Relaxed structures from a DFT study of interstitial O at the Σ5 (310)[001] symmetric tilt grain boundary in fluorite CoSi2

They can include metastable forms and reference structures, such as a clean host or a free molecule. Learned potentials proposed many of the starting structures, and made any amorphous part.

A bicrystal and its third vector (Co58OSi116), relaxed in r2SCAN:
175
Lattice="10.6311 0 0.0015 0 8.4046 -0.0003 0.0035 -0.0008 24.8534" pbc="T T T"
Co 2.724 0.78 0.033
Si 3.654 7.066 0.007
Co 8.016 0.842 0.066
Si 0.058 6.963 0.961
Si 1.295 2.665 1.147
Si 9.298 2.702 1.143
Si 6.72 2.5 1.173
Si 3.933 2.686 1.154
Co 5.466 6.5 1.217
Co 7.83 4.402 1.831
Si 4.038 0.043 1.97
Si 6.632 0.029 1.979
Si 9.234 0.233 1.965
Si 1.419 0.255 1.957
Co 2.626 4.323 1.965
Co 5.312 1.774 2.718
Co 10.604 1.85 2.806
Si 1.357 5.995 2.815
Si 9.256 5.999 2.776
Si 3.969 5.968 2.874
Si 6.68 6.006 3.004
Si 9.232 3.53 3.612
Co 2.653 7.717 3.635
Si 1.339 3.508 3.659
Si 3.983 3.471 3.665
Si 6.61 3.481 3.654
Co 7.999 7.725 3.67
Co 10.596 5.19 4.435
Si 1.314 0.986 4.494
Si 3.996 0.981 4.493
Si 6.621 0.975 4.499
Si 9.303 1.004 4.509
Co 5.302 5.148 4.556
Co 2.663 2.648 5.34
Co 7.942 2.664 5.319
Si 1.316 6.863 5.323
Si 3.978 6.862 5.34
Si 9.303 6.873 5.343
Si 6.633 6.875 5.371
Si 1.329 4.365 6.122
Si 9.279 4.359 6.144
Co 5.303 0.15 6.196
Co 10.622 0.142 6.179
Si 3.97 4.322 6.211
Si 6.642 4.336 6.218
Si 1.321 1.825 7.014
Si 9.28 1.83 7.01
Co 2.646 6.027 7.023
Co 7.974 6.044 7.024
Si 3.966 1.813 7.059
Si 6.639 1.826 7.064
Co 0.009 3.544 7.797
Si 1.32 7.706 7.832
Co 5.311 3.514 7.918
Si 3.984 7.694 7.875
Si 6.62 7.697 7.89
Si 9.274 7.741 7.861
Si 1.297 5.237 8.688
Si 3.931 5.163 8.707
Si 6.703 5.164 8.7
Si 9.35 5.256 8.661
Co 2.598 0.94 8.759
Co 7.956 0.97 8.778
Si 9.291 2.677 9.408
Si 1.31 2.694 9.476
Si 3.904 2.695 9.493
Si 6.652 2.746 9.649
Co 5.312 6.78 9.613
Co 10.63 7.034 9.581
Si 3.972 0.082 10.352
Si 6.588 0.091 10.377
Co 8.173 4.368 10.368
Co 2.553 4.346 10.454
Si 1.267 0.314 10.582
Si 9.276 0.302 10.595
Co 5.167 1.838 11.146
Si 1.384 6.227 11.133
Si 9.218 6.242 11.14
Co 10.553 2.198 11.239
Si 6.68 5.867 11.182
Si 3.91 6.051 11.171
Co 0.024 4.667 11.995
Co 6.571 3.614 12.234
Si 4.276 3.779 12.225
Si 3.378 1.246 12.4
Si 6.965 1.333 12.417
Si 1.818 3.141 12.363
Si 8.767 3.304 12.361
Co 7.86 7.62 12.447
Co 2.662 7.539 12.493
Si 10.552 1.968 13.405
Co 5.158 1.907 13.639
Si 1.359 5.634 13.588
Si 9.342 5.671 13.598
Si 6.669 5.756 13.562
Si 3.962 5.92 13.587
O 10.623 0.281 13.697
Co 2.911 4.03 14.264
Co 7.918 4.123 14.41
Si 1.449 7.996 14.425
Si 9.167 7.978 14.401
Si 4.013 8.384 14.395
Si 6.581 8.376 14.382
Co 5.323 6.662 15.167
Si 6.649 2.43 15.306
Si 1.437 2.486 15.25
Si 9.205 2.482 15.31
Co 0.044 6.399 15.299
Si 3.978 2.389 15.445
Co 2.586 0.678 16.046
Co 8.034 0.671 16.011
Si 1.482 4.84 16.076
Si 4.056 4.941 16.107
Si 9.22 4.869 16.126
Si 6.626 4.957 16.123
Co 0.038 3.248 16.9
Si 6.652 7.445 16.929
Si 9.338 7.398 16.933
Si 4 7.452 16.932
Co 5.337 3.241 17.008
Si 1.323 7.388 16.952
Si 1.324 1.538 17.772
Si 3.98 1.519 17.798
Si 6.68 1.527 17.757
Si 9.329 1.543 17.756
Co 2.714 5.749 17.773
Co 7.956 5.767 17.799
Si 1.358 4.061 18.608
Si 9.304 4.053 18.589
Co 0.014 8.263 18.615
Co 5.33 8.268 18.626
Si 3.999 4.065 18.663
Si 6.66 4.083 18.659
Co 2.66 2.358 19.458
Co 7.987 2.372 19.452
Si 1.361 6.576 19.464
Si 4.005 6.586 19.513
Si 6.659 6.598 19.509
Si 9.309 6.584 19.468
Si 1.364 0.663 20.292
Si 4.019 0.712 20.332
Si 6.647 0.713 20.316
Si 9.308 0.694 20.266
Co 10.627 4.88 20.263
Co 5.321 4.891 20.37
Si 1.285 3.155 21.099
Si 3.931 3.237 21.145
Si 6.703 3.237 21.148
Si 9.337 3.172 21.12
Co 2.683 7.439 21.213
Co 8.029 7.465 21.2
Si 1.332 5.745 21.893
Si 6.741 5.704 21.939
Co 0.005 1.368 21.995
Si 9.334 5.724 21.955
Co 5.323 1.621 22.072
Si 3.964 5.653 22.094
Co 2.462 4.032 22.811
Si 4.036 8.313 22.825
Si 6.66 8.314 22.792
Co 8.084 4.049 22.887
Si 1.36 8.12 23.012
Si 9.355 8.107 23.018
Si 9.256 2.181 23.548
Si 1.412 2.167 23.558
Si 6.738 2.346 23.621
Si 3.942 2.531 23.628
Co 5.453 6.558 23.579
Co 0.081 6.288 23.74
Co 10.613 3.729 24.404
Si 6.384 4.632 24.657
Co 4.045 4.783 24.677
Si 1.803 5.146 24.824
Si 8.875 5.3 24.779
Si 7.251 7.143 24.831
